Relaxed surfaces of GaZn2Pt3 (Pmmm)

Miller indices refer to the conventional cell with roughly a = 8.5 Å, b = 2.9 Å, c = 3.6 Å. A slab's termination, or an adsorbate's site, needn't be the most stable one. Unless it was free, the lattice is the bulk crystal's, which may come from another functional.

A (011) slab (5 Ga, 15 Pt and 10 Zn atoms), relaxed in r2SCAN+rVV10:
30
Lattice="4.534 0 0 0 8.4759 0 0 0 23.0615" pbc="T T F"
Ga 0.298 0 6.943
Zn 0.279 2.86 7.004
Zn 0.279 5.616 7.004
Pt 2.57 1.405 7.233
Pt 2.554 4.238 7.21
Pt 2.57 7.071 7.233
Ga 2.838 0 9.315
Pt 0.549 1.404 9.345
Zn 2.824 2.86 9.343
Pt 0.542 4.238 9.319
Zn 2.824 5.616 9.343
Pt 0.549 7.072 9.345
Ga 1.007 0 11.531
Pt 3.274 1.403 11.531
Zn 1.007 2.869 11.531
Pt 3.274 4.238 11.531
Zn 1.007 5.607 11.531
Pt 3.274 7.073 11.531
Ga 3.71 0 13.747
Pt 1.465 1.404 13.717
Zn 3.724 2.86 13.719
Pt 1.472 4.238 13.742
Zn 3.724 5.616 13.719
Pt 1.465 7.072 13.717
Pt 3.978 1.405 15.829
Pt 3.978 7.071 15.829
Pt 3.994 4.238 15.852
Ga 1.716 0 16.119
Zn 1.735 2.86 16.057
Zn 1.735 5.616 16.057

A (301) slab (5 Ga, 15 Pt and 10 Zn atoms), relaxed in r2SCAN+rVV10:
30
Lattice="2.8277 0 0 0 13.5976 0 0 0 23.1231" pbc="T T F"
Zn 0 1.281 7.008
Ga 0 5.826 7.041
Zn 0 10.369 6.977
Pt 1.414 12.605 7.231
Pt 1.414 3.644 7.253
Pt 1.414 8.082 7.282
Pt 1.414 1.557 9.266
Zn 0 12.918 9.322
Zn 0 3.837 9.389
Pt 1.414 6.134 9.448
Ga 0 8.349 9.388
Pt 1.414 10.581 9.376
Zn 0 2.047 11.44
Pt 1.414 13.363 11.532
Pt 1.414 4.287 11.562
Pt 1.414 8.809 11.591
Ga 0 11.086 11.562
Zn 0 6.526 11.683
Ga 0 0.224 13.735
Pt 1.414 2.44 13.675
Zn 0 4.737 13.734
Pt 1.414 11.59 13.747
Zn 0 9.253 13.801
Pt 1.414 7.016 13.857
Pt 1.414 0.491 15.841
Pt 1.414 4.929 15.87
Pt 1.414 9.566 15.892
Ga 0 2.747 16.083
Zn 0 7.293 16.115
Zn 0 11.802 16.146

A (201) slab (10 Ga, 30 Pt and 20 Zn atoms), relaxed in r2SCAN+rVV10:
60
Lattice="2.8277 0 0 0 22.0986 0 0 0 27.8138" pbc="T T F"
Pt 1.414 20.624 7.349
Zn 0 0.638 7.63
Zn 0 12.027 7.772
Pt 1.414 14.127 8.043
Ga 0 16.192 8.131
Pt 1.414 2.738 8.36
Ga 0 4.834 8.414
Pt 1.414 18.162 8.81
Zn 0 8.988 9.03
Pt 1.414 6.847 9.14
Zn 0 20.348 9.408
Pt 1.414 11.037 9.664
Pt 1.414 0.384 9.989
Zn 0 13.478 10.127
Zn 0 2.53 10.528
Pt 1.414 15.798 10.616
Ga 0 17.964 11.021
Pt 1.414 4.684 11.057
Ga 0 6.844 11.305
Pt 1.414 9.004 11.694
Pt 1.414 20.164 11.652
Zn 0 11.286 11.893
Zn 0 0.302 12.189
Pt 1.414 13.475 12.314
Pt 1.414 2.447 12.769
Zn 0 15.698 12.831
Zn 0 4.627 13.275
Pt 1.414 17.958 13.325
Pt 1.414 6.877 13.597
Ga 0 9.095 13.907
Ga 0 20.144 13.907
Pt 1.414 11.313 14.217
Pt 1.414 0.231 14.489
Zn 0 13.562 14.539
Zn 0 2.491 14.983
Pt 1.414 15.742 15.045
Pt 1.414 4.714 15.499
Zn 0 17.888 15.625
Zn 0 6.903 15.921
Pt 1.414 9.186 16.119
Pt 1.414 20.124 16.162
Ga 0 11.345 16.509
Ga 0 0.225 16.793
Pt 1.414 13.505 16.757
Pt 1.414 2.392 17.197
Zn 0 15.659 17.286
Zn 0 4.712 17.687
Pt 1.414 17.805 17.825
Pt 1.414 7.152 18.15
Zn 0 19.94 18.406
Pt 1.414 11.343 18.674
Zn 0 9.201 18.783
Pt 1.414 0.027 19.004
Ga 0 13.356 19.399
Pt 1.414 15.451 19.454
Ga 0 1.997 19.683
Pt 1.414 4.063 19.77
Zn 0 6.163 20.042
Zn 0 17.552 20.184
Pt 1.414 19.664 20.465

A (100) slab (4 Ga, 12 Pt and 8 Zn atoms), relaxed in r2SCAN+rVV10:
24
Lattice="4.534 0 0 1.007 4.4207 0 0 0 31.1719" pbc="T T F"
Ga 0 0 7.383
Pt 2.267 0 8.531
Pt 0.503 2.21 8.531
Zn 2.77 2.21 9.787
Zn 0 0 10.023
Pt 2.267 0 11.365
Pt 0.503 2.21 11.365
Zn 0 0 12.726
Zn 2.77 2.21 12.682
Pt 2.267 0 14.186
Pt 0.503 2.21 14.186
Ga 0 0 15.596
Ga 2.77 2.21 15.575
Pt 2.267 0 16.986
Pt 0.503 2.21 16.986
Zn 2.77 2.21 18.446
Zn 0 0 18.49
Pt 2.267 0 19.807
Pt 0.503 2.21 19.807
Zn 2.77 2.21 21.149
Zn 0 0 21.385
Pt 2.267 0 22.641
Pt 0.503 2.21 22.641
Ga 2.77 2.21 23.789
